Relaxed crystal structures

YAcS3 (Pnma), relaxed in r2SCAN:
{"group": "Pnma", "cell": {"a": 8.271, "b": 4.099, "c": 14.88}, "sites": [["Ac", "4c", 0.1266, 0.25, 0.1937], ["Y", "4c", 0.8111, 0.25, 0.5453], ["S", "4c", 0.0008, 0.25, 0.3902], ["S", "4c", 0.1612, 0.25, 0.7916], ["S", "4c", 0.8419, 0.25, 0.956]]}

YAcS3 (Cmcm), relaxed in r2SCAN:
{"group": "Cmcm", "cell": {"a": 4.05, "b": 13.002, "c": 9.779}, "sites": [["Ac", "4c", 0, 0.7452, 0.25], ["Y", "4a", 0, 0, 0], ["S", "4c", 0, 0.0811, 0.25], ["S", "8f", 0, 0.3607, 0.0598]]}

YAcS3 (Pnma), relaxed in r2SCAN:
{"group": "Pnma", "cell": {"a": 11.145, "b": 4.159, "c": 10.604}, "sites": [["Y", "4c", 0.9945, 0.25, 0.3148], ["Ac", "4c", 0.3038, 0.25, 0.5037], ["S", "4c", 0.0425, 0.25, 0.86], ["S", "4c", 0.8932, 0.25, 0.5544], ["S", "4c", 0.2329, 0.25, 0.2091]]}
